Relaxed structures: Pbcm CaNb2O4(100) on P4mm BaTiO3(100)

1 cell of CaNb2O4(100) on 4 of BaTiO3(100), with [001] along [011]; the film is strained by −2.5% and −4.9% in the plane and +1.9% along its normal. The learned potential PET-MAD placed the film on the substrate, for up to three pairs of terminations. DFT then relaxed up to 6 Å on each side of the interface, with the rest of the substrate held and the rest of the film rigid, and the same atoms of each slab alone.

The strained slab of Pbcm CaNb2O4(100) alone (20 Ca, 40 Nb and 80 O atoms), relaxed in r2SCAN+rVV10:
140
Lattice="3.9762 4.0379 0 -7.9523 8.0758 0 0 0 40.32" pbc="T T F"
Nb -2.759 4.757 6.605
Nb -0.771 6.776 6.604
O -0.838 4.856 7.34
O -0.704 8.696 7.34
O -2.699 6.686 7.366
O 1.157 6.866 7.366
Ca 2.297 5.666 8.886
Ca -3.841 7.885 8.886
Nb -1.729 5.731 9.055
Nb 0.186 7.822 9.055
O 0.311 1.65 9.914
O 2.277 3.64 9.896
O -1.866 3.799 9.916
O -3.653 5.715 9.916
O 0.194 5.886 9.926
O -1.736 7.666 9.926
O -5.831 7.862 9.914
O -3.821 9.91 9.897
Nb -5.707 9.768 10.691
Nb -3.79 11.858 10.691
Ca 0.194 3.786 10.852
Ca -1.737 9.765 10.853
Nb -2.759 4.758 11.653
Nb -0.771 6.776 11.655
O 1.331 2.593 12.368
O 3.284 4.644 12.374
O -4.828 8.906 12.374
O -2.875 10.957 12.369
O -0.835 4.853 12.513
O -2.654 6.639 12.522
O 1.111 6.914 12.522
O -0.707 8.699 12.513
Nb -6.736 8.794 13.239
Nb -4.748 10.813 13.237
Ca 2.241 5.725 14.021
Ca -3.785 7.83 14.024
Nb -1.724 5.723 14.201
Nb 0.181 7.829 14.202
O 0.322 1.675 14.966
O 2.247 3.635 14.957
O -5.839 7.839 14.972
O -3.791 9.92 14.96
O -1.864 3.801 15.067
O -3.655 5.714 15.065
O 0.186 5.88 15.078
O -1.728 7.673 15.075
Nb -5.7 9.76 15.835
Nb -3.796 11.866 15.835
Ca 0.191 3.789 16.014
Ca -1.736 9.763 16.014
Nb -2.759 4.758 16.798
Nb -0.77 6.776 16.799
O 1.324 2.603 17.511
O 3.269 4.661 17.511
O -4.81 8.893 17.514
O -2.867 10.95 17.515
O -0.834 4.854 17.667
O -2.652 6.643 17.663
O 1.11 6.913 17.664
O -0.706 8.698 17.663
Nb -6.736 8.794 18.381
Nb -4.748 10.813 18.379
Ca 2.241 5.725 19.164
Ca -3.785 7.83 19.166
Nb -1.724 5.723 19.343
Nb 0.181 7.829 19.344
O 0.322 1.675 20.109
O 2.247 3.635 20.1
O -5.839 7.839 20.114
O -3.791 9.92 20.102
O -1.864 3.801 20.21
O -3.655 5.714 20.207
O 0.186 5.88 20.22
O -1.728 7.673 20.218
Nb -5.7 9.76 20.978
Nb -3.796 11.866 20.977
Ca 0.191 3.789 21.156
Ca -1.736 9.763 21.156
Nb -2.759 4.758 21.94
Nb -0.77 6.776 21.941
O 1.324 2.603 22.653
O 3.269 4.661 22.653
O -4.81 8.893 22.656
O -2.867 10.95 22.658
O -0.834 4.854 22.81
O -2.652 6.643 22.805
O 1.11 6.913 22.807
O -0.706 8.698 22.806
Nb -6.736 8.794 23.523
Nb -4.748 10.813 23.522
Ca 2.241 5.725 24.306
Ca -3.785 7.83 24.309
Nb -1.724 5.723 24.485
Nb 0.181 7.829 24.487
O 2.247 3.635 25.242
O -3.791 9.92 25.245
O 0.322 1.675 25.251
O -3.655 5.714 25.349
O -5.839 7.839 25.256
O -1.864 3.801 25.352
O 0.186 5.88 25.363
O -1.728 7.673 25.36
Nb -5.7 9.76 26.12
Nb -3.796 11.866 26.119
Ca 0.191 3.789 26.298
Ca -1.736 9.763 26.298
Nb -2.759 4.758 27.083
Nb -0.77 6.776 27.084
O 1.324 2.603 27.81
O 3.271 4.662 27.793
O -4.808 8.893 27.794
O -2.864 10.952 27.811
O -0.837 4.859 27.95
O -2.655 6.645 27.931
O 1.117 6.911 27.931
O -0.702 8.694 27.948
Nb -6.734 8.795 28.668
Nb -4.746 10.815 28.666
Ca 2.244 5.729 29.453
Ca -3.782 7.831 29.455
Nb -1.724 5.729 29.597
Nb 0.184 7.827 29.596
O 0.328 1.672 30.427
O 2.251 3.629 30.417
O -1.853 3.819 30.398
O -3.666 5.697 30.398
O 0.164 5.874 30.418
O -1.703 7.68 30.42
O -5.84 7.847 30.429
O -3.786 9.93 30.42
Nb -5.704 9.775 31.264
Nb -3.782 11.859 31.264
Ca 0.113 3.876 31.443
Ca -1.651 9.677 31.449
O 1.269 2.669 33.014
O 3.272 4.67 33.015
O -4.803 8.895 33.016
O -2.802 10.897 33.011
Nb -6.731 8.803 33.714
Nb -4.743 10.821 33.716

The interface (20 Ba, 20 Ca, 40 Nb, 140 O and 20 Ti atoms), relaxed in r2SCAN+rVV10:
240
Lattice="3.9762 4.0379 0 -7.9523 8.0758 0 0 0 60.48" pbc="T T F"
Ba 0.01 0.02 6.914
Ba -3.967 4.058 6.914
Ba 0.01 4.058 6.914
O -1.995 6.006 6.869
O 1.981 6.006 6.869
Ba -3.966 8.096 6.914
O -5.971 10.044 6.869
O -1.995 10.044 6.869
O -0.009 1.98 8.78
Ti -1.972 2.074 8.762
Ti 2.004 2.074 8.762
O -1.99 3.969 8.772
O 1.986 3.969 8.772
O -3.985 6.018 8.78
O -0.009 6.018 8.78
Ti -5.949 6.112 8.762
Ti -1.972 6.112 8.762
O -5.966 8.007 8.772
O -1.99 8.007 8.772
O -3.985 10.056 8.78
Ba 0.004 0.014 10.82
Ba -3.973 4.052 10.82
Ba 0.004 4.052 10.82
O -1.99 6.01 10.809
O 1.986 6.01 10.809
Ba -3.973 8.089 10.82
O -5.966 10.048 10.809
O -1.99 10.048 10.809
O 0 1.974 12.78
Ti -1.988 2.087 12.78
Ti 1.988 2.087 12.78
O -1.988 3.953 12.78
O 1.988 3.953 12.78
O -3.976 6.012 12.78
O 0 6.012 12.78
Ti -5.964 6.125 12.78
Ti -1.988 6.125 12.78
O -5.964 7.991 12.78
O -1.988 7.991 12.78
O -3.976 10.05 12.78
Ba 0 0.013 14.768
Ba -3.976 4.051 14.768
Ba 0 4.051 14.768
O -1.988 6.012 14.768
O 1.988 6.012 14.768
Ba -3.976 8.088 14.768
O -5.964 10.05 14.768
O -1.988 10.05 14.768
O 0 1.974 16.756
Ti -1.988 2.087 16.756
Ti 1.988 2.087 16.756
O -1.988 3.953 16.756
O 1.988 3.953 16.756
O -3.976 6.012 16.756
O 0 6.012 16.756
Ti -5.964 6.125 16.756
Ti -1.988 6.125 16.756
O -5.964 7.991 16.756
O -1.988 7.991 16.756
O -3.976 10.05 16.756
Ba 0 0.013 18.744
Ba -3.976 4.051 18.744
Ba 0 4.051 18.744
O -1.988 6.012 18.744
O 1.988 6.012 18.744
Ba -3.976 8.088 18.744
O -5.964 10.05 18.744
O -1.988 10.05 18.744
Ti 1.978 2.068 20.648
Ti -1.986 2.05 20.663
O -0.019 1.977 20.746
O 1.981 3.98 20.746
Ti -5.967 6.088 20.651
Ti -1.993 6.095 20.666
O -5.962 7.972 20.734
O -1.988 3.965 20.784
O -3.968 6.002 20.779
O -0.006 6.009 20.787
O -1.988 8.001 20.773
O -3.957 10.046 20.751
O -5.965 9.995 22.594
Ba -3.983 12.069 22.708
Ba -3.97 4.039 22.766
Ba -0.044 4.072 22.753
Ba -3.976 8.058 22.762
O -1.994 6.036 22.868
O 1.991 5.983 22.865
O -1.956 10.058 22.88
Ti 1.897 2.037 24.423
Ti -2.057 2.114 24.681
Ti -2.003 6.144 24.678
Ti -1.95 10.049 24.688
O -1.963 3.908 24.787
O -6.038 8.01 24.839
O -1.971 8.004 24.801
O -3.979 10.052 24.828
O 0.039 1.83 24.904
O 2.08 3.828 24.923
O -3.966 6.023 24.936
O 0.031 5.952 24.902
Nb -6.885 8.908 26.593
Nb -4.849 10.86 26.602
O 3.12 4.718 27.433
O -4.972 8.976 27.432
O -2.868 10.964 27.358
O 1.208 2.688 27.487
Ca 0.988 4.782 28.342
Ca -4.712 6.864 28.306
Nb -5.838 9.854 29.14
Nb -3.844 11.868 29.095
O -1.778 7.701 29.848
O 2.176 3.711 29.941
O -1.946 3.933 29.851
O -3.761 5.692 29.867
O 0.036 5.946 29.885
O -5.888 7.915 29.927
O 0.239 1.625 29.976
O -3.957 9.996 29.967
Nb -1.864 5.818 30.622
Nb 0.125 7.839 30.612
Ca -0.91 2.831 31.437
Ca -2.811 8.798 31.437
Nb -6.786 8.796 31.637
Nb -4.882 10.905 31.638
O -0.921 4.933 32.368
O -2.802 6.698 32.369
O 1.012 6.898 32.376
O -0.757 8.773 32.377
O 1.164 2.666 32.5
O 3.21 4.746 32.492
O -4.881 8.962 32.502
O -2.953 10.919 32.493
Nb -2.813 4.762 33.247
Nb -0.909 6.868 33.246
Ca 1.151 4.765 33.425
Ca -4.874 6.867 33.425
Nb -5.835 9.854 34.211
Nb -3.848 11.873 34.21
O -1.923 3.895 34.925
O -3.741 5.681 34.922
O 0.021 5.952 34.927
O -1.796 7.739 34.922
O 0.235 1.645 35.075
O 2.181 3.7 35.075
O -5.899 7.932 35.079
O -3.955 9.991 35.076
Nb -1.861 5.815 35.791
Nb 0.127 7.833 35.793
Ca -0.898 2.832 36.578
Ca -2.825 8.803 36.575
Nb -6.789 8.801 36.755
Nb -4.884 10.907 36.756
O -0.904 4.922 37.514
O -2.818 6.712 37.512
O 1.024 6.878 37.526
O -0.767 8.79 37.521
O 1.159 2.675 37.629
O 3.208 4.754 37.619
O -4.88 8.957 37.632
O -2.953 10.916 37.621
Nb -2.813 4.762 38.389
Nb -0.909 6.868 38.389
Ca 1.151 4.765 38.568
Ca -4.874 6.867 38.568
Nb -5.835 9.854 39.353
Nb -3.848 11.873 39.352
O -1.923 3.895 40.068
O -3.741 5.681 40.065
O 0.021 5.952 40.069
O -1.796 7.739 40.065
O 0.235 1.645 40.217
O 2.181 3.7 40.218
O -5.899 7.932 40.221
O -3.955 9.991 40.218
Nb -1.861 5.815 40.933
Nb 0.127 7.833 40.935
Ca -0.898 2.832 41.72
Ca -2.825 8.803 41.718
Nb -6.789 8.801 41.897
Nb -4.884 10.907 41.898
O -0.904 4.922 42.656
O -2.818 6.712 42.654
O 1.024 6.878 42.668
O -0.767 8.79 42.663
O 1.159 2.675 42.772
O 3.208 4.754 42.761
O -4.88 8.957 42.774
O -2.953 10.916 42.764
Nb -2.813 4.762 43.532
Nb -0.909 6.868 43.531
Ca 1.151 4.765 43.71
Ca -4.874 6.867 43.71
Nb -5.835 9.854 44.495
Nb -3.848 11.873 44.494
O -1.923 3.895 45.21
O -3.741 5.681 45.207
O 0.021 5.952 45.212
O -1.796 7.739 45.207
O 0.235 1.645 45.359
O 2.181 3.7 45.36
O -5.899 7.932 45.364
O -3.955 9.991 45.361
Nb -1.861 5.815 46.076
Nb 0.127 7.833 46.077
Ca -0.898 2.832 46.863
Ca -2.825 8.803 46.86
Nb -6.789 8.801 47.039
Nb -4.884 10.907 47.041
O -0.903 4.925 47.793
O -2.813 6.712 47.792
O 1.029 6.886 47.805
O -0.768 8.787 47.803
O 1.171 2.674 47.915
O 3.204 4.739 47.904
O -4.891 8.961 47.915
O -2.947 10.932 47.904
Nb -2.811 4.768 48.661
Nb -0.905 6.868 48.66
Ca 1.155 4.771 48.862
Ca -4.875 6.866 48.861
Nb -5.84 9.852 49.624
Nb -3.851 11.871 49.628
O -3.926 9.961 50.347
O 0.201 1.663 50.352
O 2.207 3.654 50.432
O -1.918 3.902 50.359
O -3.73 5.679 50.357
O 0.02 5.963 50.359
O -1.788 7.743 50.357
O -5.937 7.968 50.429
Nb -1.855 5.823 51.193
Nb 0.136 7.84 51.193
Ca -0.754 2.794 51.907
Ca -2.941 8.864 51.904
O -0.85 8.776 52.949
O -0.907 4.862 52.957
O -2.793 6.795 52.955
O 1.13 6.917 52.954
Nb -2.872 4.841 53.668
Nb -0.83 6.817 53.666

The strained slab of Pbcm CaNb2O4(100) alone (20 Ca, 40 Nb and 80 O atoms), relaxed in r2SCAN+rVV10:
140
Lattice="3.9762 4.0379 0 -7.9523 8.0758 0 0 0 40.32" pbc="T T F"
Nb -6.858 8.878 6.642
Nb -4.821 10.852 6.642
O 1.176 2.746 7.387
O 3.124 4.728 7.39
O -4.903 8.909 7.387
O -2.874 10.964 7.39
Ca 1.045 4.811 8.386
Ca -4.769 6.847 8.386
Nb -5.841 9.865 9.107
Nb -3.852 11.883 9.107
O 2.175 3.71 9.941
O -1.957 3.933 9.867
O -3.77 5.696 9.9
O 0.03 5.947 9.9
O -1.784 7.709 9.866
O -5.905 7.943 9.941
O 0.239 1.643 9.969
O -3.97 10.01 9.97
Nb -1.87 5.822 10.645
Nb 0.119 7.841 10.641
Ca -0.917 2.844 11.454
Ca -2.818 8.803 11.453
Nb -6.796 8.813 11.646
Nb -4.889 10.913 11.646
O -0.926 4.939 12.385
O -2.811 6.707 12.385
O 1.007 6.902 12.395
O -0.768 8.782 12.395
O 1.158 2.677 12.508
O 3.203 4.753 12.499
O -4.891 8.973 12.509
O -2.962 10.935 12.498
Nb -2.82 4.771 13.264
Nb -0.916 6.876 13.263
Ca 1.143 4.774 13.442
Ca -4.882 6.875 13.441
Nb -5.843 9.862 14.227
Nb -3.856 11.882 14.226
O -1.931 3.903 14.942
O -3.749 5.689 14.939
O 0.013 5.96 14.943
O -1.804 7.747 14.939
O 0.228 1.653 15.091
O 2.173 3.708 15.091
O -5.906 7.94 15.095
O -3.962 9.999 15.092
Nb -1.869 5.824 15.807
Nb 0.12 7.842 15.809
Ca -0.906 2.84 16.594
Ca -2.832 8.811 16.592
Nb -6.796 8.809 16.771
Nb -4.892 10.915 16.772
O -0.911 4.93 17.53
O -2.826 6.721 17.528
O 1.017 6.887 17.542
O -0.775 8.799 17.537
O 1.151 2.684 17.646
O 3.201 4.762 17.635
O -4.887 8.966 17.648
O -2.96 10.925 17.638
Nb -2.82 4.771 18.406
Nb -0.916 6.876 18.405
Ca 1.143 4.774 18.584
Ca -4.882 6.875 18.584
Nb -5.843 9.862 19.369
Nb -3.856 11.882 19.368
O -1.931 3.903 20.084
O -3.749 5.689 20.081
O 0.013 5.96 20.086
O -1.804 7.747 20.081
O 0.228 1.653 20.233
O 2.173 3.708 20.234
O -5.906 7.94 20.238
O -3.962 9.999 20.235
Nb -1.869 5.824 20.95
Nb 0.12 7.842 20.951
Ca -0.906 2.84 21.737
Ca -2.832 8.811 21.734
Nb -6.796 8.809 21.913
Nb -4.892 10.915 21.915
O -0.911 4.93 22.673
O -2.826 6.721 22.67
O 1.017 6.887 22.684
O -0.775 8.799 22.679
O 1.151 2.684 22.788
O 3.201 4.762 22.777
O -4.887 8.966 22.791
O -2.96 10.925 22.78
Nb -2.82 4.771 23.548
Nb -0.916 6.876 23.547
Ca 1.143 4.774 23.727
Ca -4.882 6.875 23.726
Nb -5.843 9.862 24.512
Nb -3.856 11.882 24.511
O -1.931 3.903 25.227
O -3.749 5.689 25.223
O 0.013 5.96 25.228
O -1.804 7.747 25.223
O 0.228 1.653 25.376
O 2.173 3.708 25.376
O -5.906 7.94 25.38
O -3.962 9.999 25.377
Nb -1.869 5.824 26.092
Nb 0.12 7.842 26.094
Ca -0.906 2.84 26.879
Ca -2.832 8.811 26.877
Nb -6.796 8.809 27.056
Nb -4.892 10.915 27.057
O -0.91 4.933 27.809
O -2.821 6.72 27.809
O 1.021 6.894 27.822
O -0.776 8.795 27.819
O 1.164 2.682 27.931
O 3.196 4.748 27.92
O -4.898 8.969 27.932
O -2.955 10.941 27.92
Nb -2.819 4.776 28.677
Nb -0.913 6.876 28.676
Ca 1.148 4.78 28.879
Ca -4.882 6.874 28.878
Nb -5.847 9.86 29.641
Nb -3.859 11.88 29.645
O 0.193 1.672 30.369
O 2.2 3.663 30.448
O -1.926 3.91 30.376
O -3.737 5.687 30.373
O 0.013 5.971 30.375
O -1.796 7.751 30.374
O -5.944 7.977 30.445
O -3.934 9.97 30.364
Nb -1.862 5.831 31.209
Nb 0.128 7.848 31.209
Ca -0.762 2.802 31.924
Ca -2.949 8.873 31.92
O -0.915 4.87 32.973
O -2.801 6.804 32.971
O 1.123 6.925 32.97
O -0.858 8.784 32.966
Nb -2.88 4.85 33.684
Nb -0.837 6.826 33.682

The interface (20 Ba, 20 Ca, 40 Nb, 140 O and 20 Ti atoms), relaxed in r2SCAN+rVV10:
240
Lattice="3.9762 4.0379 0 -7.9523 8.0758 0 0 0 60.48" pbc="T T F"
O 0.096 1.929 6.748
O -3.88 5.967 6.748
O 0.096 5.967 6.748
O -3.88 10.005 6.748
O -1.941 3.887 6.77
O 2.035 3.887 6.77
O -5.917 7.925 6.77
O -1.941 7.925 6.77
Ti -2.064 2.096 6.881
Ti 1.912 2.096 6.881
Ti -6.04 6.134 6.881
Ti -2.064 6.134 6.881
Ba -0.019 4.047 8.681
Ba 3.957 4.047 8.681
Ba -3.995 8.085 8.681
Ba -0.019 8.085 8.681
O -1.966 6.004 8.761
O 2.011 6.004 8.761
O -5.942 10.042 8.761
O -1.966 10.042 8.761
O 0.048 1.962 10.748
O -3.928 6 10.748
O 0.048 6 10.748
O -3.928 10.038 10.748
Ti -2.057 2.101 10.766
Ti 1.919 2.101 10.766
O -1.969 3.935 10.751
O 2.007 3.935 10.751
Ti -6.033 6.139 10.766
Ti -2.057 6.139 10.766
O -5.945 7.973 10.751
O -1.969 7.973 10.751
Ba 0 0.013 12.734
Ba -3.976 4.051 12.734
Ba 0 4.051 12.734
O -1.988 6.012 12.734
O 1.988 6.012 12.734
Ba -3.976 8.088 12.734
O -5.964 10.05 12.734
O -1.988 10.05 12.734
O 0 1.974 14.722
Ti -1.988 2.087 14.722
Ti 1.988 2.087 14.722
O -1.988 3.953 14.722
O 1.988 3.953 14.722
O -3.976 6.012 14.722
O 0 6.012 14.722
Ti -5.964 6.125 14.722
Ti -1.988 6.125 14.722
O -5.964 7.991 14.722
O -1.988 7.991 14.722
O -3.976 10.05 14.722
Ba 0 0.013 16.71
Ba -3.976 4.051 16.71
Ba 0 4.051 16.71
O -1.988 6.012 16.71
O 1.988 6.012 16.71
Ba -3.976 8.088 16.71
O -5.964 10.05 16.71
O -1.988 10.05 16.71
O 0 1.974 18.698
Ti -1.988 2.087 18.698
Ti 1.988 2.087 18.698
O -1.988 3.953 18.698
O 1.988 3.953 18.698
O -3.976 6.012 18.698
O 0 6.012 18.698
Ti -5.964 6.125 18.698
Ti -1.988 6.125 18.698
O -5.964 7.991 18.698
O -1.988 7.991 18.698
O -3.976 10.05 18.698
Ba -3.975 4.048 20.67
Ba -0.01 4.062 20.657
O -1.999 6.027 20.697
O 1.987 6.014 20.664
Ba -7.935 8.075 20.657
Ba -3.975 8.084 20.669
O -1.979 10.045 20.696
O -5.96 10.051 20.666
Ti -1.942 2.04 22.683
O 0.005 1.985 22.652
Ti 1.978 2.108 22.684
O -1.969 3.965 22.699
O 1.99 3.993 22.66
O -3.981 6.02 22.728
O -0.002 6.005 22.7
Ti -5.942 6.088 22.738
Ti -2 6.122 22.734
O -5.988 8.005 22.703
O -1.992 8.011 22.728
O -3.988 10.073 22.697
Ba 0.149 7.915 24.518
Ba -4.123 8.233 24.531
Ba 0.021 0.028 24.609
O 1.941 2.042 24.584
Ba 0.015 4.067 24.609
O 2.042 5.975 24.584
O -1.987 6.028 24.686
O -1.995 10.052 24.68
Nb -2.902 6.94 26.584
Nb -1.093 9.143 26.585
O -3.093 5.037 27.387
O -4.884 7.005 27.373
O -1.001 7.161 27.373
O -3 8.918 27.382
Ca -1.971 3.881 28.932
Ca -4.098 10.098 28.932
Nb -4.036 6.05 29.042
Nb -1.972 7.994 29.04
O 1.854 2.033 29.908
O 0.053 3.898 29.899
O -4.04 4.111 29.933
O 3.87 4.084 29.881
O 2.014 5.884 29.889
O -2.112 6.054 29.908
O -3.9 7.97 29.921
O -1.989 9.93 29.917
Nb -0.073 1.993 30.681
Nb 1.985 3.941 30.681
Ca -0.068 6.039 30.849
Ca -5.97 7.975 30.847
Nb -3.011 7.013 31.644
Nb -1.026 9.035 31.647
O 0.843 1.095 32.359
O -0.95 2.859 32.363
O 2.867 3.082 32.363
O 1.073 4.844 32.359
O -3.119 5.13 32.514
O -4.938 6.918 32.508
O -1.088 7.108 32.507
O -2.91 8.896 32.514
Nb 0.959 2.971 33.23
Nb 2.947 4.99 33.228
Ca -1.993 3.94 34.013
Ca -4.042 10.083 34.015
Nb -4.052 6.044 34.193
Nb -1.981 7.976 34.192
O 1.99 5.888 34.949
O 1.856 2.016 34.963
O 0.065 3.928 34.958
O 3.904 4.097 34.951
O -2.121 6.054 35.059
O -3.912 7.967 35.056
O -0.072 8.133 35.069
O -1.985 9.926 35.067
Nb -0.077 2.005 35.826
Nb 1.995 3.937 35.827
Ca -0.066 6.042 36.005
Ca -5.97 7.978 36.005
Nb -3.016 7.011 36.789
Nb -1.027 9.029 36.79
O 0.853 1.089 37.507
O -0.965 2.876 37.502
O 2.885 3.07 37.505
O 1.067 4.856 37.502
O -3.123 5.128 37.656
O -4.939 6.913 37.655
O -1.091 7.107 37.659
O -2.909 8.896 37.654
Nb 0.959 2.971 38.372
Nb 2.947 4.99 38.371
Ca -1.993 3.94 39.155
Ca -4.042 10.083 39.158
Nb -4.052 6.044 39.336
Nb -1.981 7.976 39.334
O 1.856 2.016 40.105
O 0.065 3.928 40.1
O 3.904 4.097 40.094
O 1.99 5.888 40.091
O -2.121 6.054 40.201
O -3.912 7.967 40.198
O -0.072 8.133 40.212
O -1.985 9.926 40.209
Nb -0.077 2.005 40.968
Nb 1.995 3.937 40.969
Ca -0.066 6.042 41.147
Ca -5.97 7.978 41.147
Nb -3.016 7.011 41.932
Nb -1.027 9.029 41.933
O 0.853 1.089 42.649
O -0.965 2.876 42.644
O 2.885 3.07 42.648
O 1.067 4.856 42.644
O -3.123 5.128 42.798
O -4.939 6.913 42.797
O -1.091 7.107 42.801
O -2.909 8.896 42.797
Nb 0.959 2.971 43.515
Nb 2.947 4.99 43.513
Ca -1.993 3.94 44.297
Ca -4.042 10.083 44.3
Nb -4.052 6.044 44.478
Nb -1.981 7.976 44.477
O 1.856 2.016 45.248
O 0.065 3.928 45.243
O 3.904 4.097 45.236
O 1.99 5.888 45.234
O -2.121 6.054 45.343
O -3.912 7.967 45.341
O -0.072 8.133 45.354
O -1.985 9.926 45.351
Nb -0.077 2.005 46.111
Nb 1.995 3.937 46.112
Ca -0.066 6.042 46.29
Ca -5.97 7.978 46.29
Nb -3.016 7.011 47.074
Nb -1.027 9.029 47.075
O 0.856 1.091 47.802
O -0.962 2.877 47.784
O 2.887 3.07 47.785
O 1.067 4.856 47.801
O -3.117 5.126 47.923
O -4.936 6.909 47.939
O -1.094 7.112 47.941
O -2.912 8.898 47.922
Nb 0.961 2.972 48.659
Nb 2.949 4.992 48.657
Ca -1.99 3.944 49.444
Ca -4.039 10.084 49.447
Nb -4.05 6.042 49.588
Nb -1.981 7.982 49.588
O -0.067 0.069 50.411
O 1.856 2.024 50.421
O 0.071 3.925 50.418
O 1.994 5.881 50.408
O -2.11 6.072 50.389
O -3.923 7.95 50.389
O -0.093 8.127 50.409
O -1.96 9.933 50.411
Nb -0.063 1.998 51.255
Nb 1.991 3.952 51.256
Ca -0.144 6.129 51.434
Ca -5.885 7.891 51.441
O 0.917 1.036 53.002
O -0.961 2.885 53.006
O 2.892 3.072 53.007
O 1.012 4.922 53.005
Nb 0.965 2.98 53.705
Nb 2.952 4.998 53.707
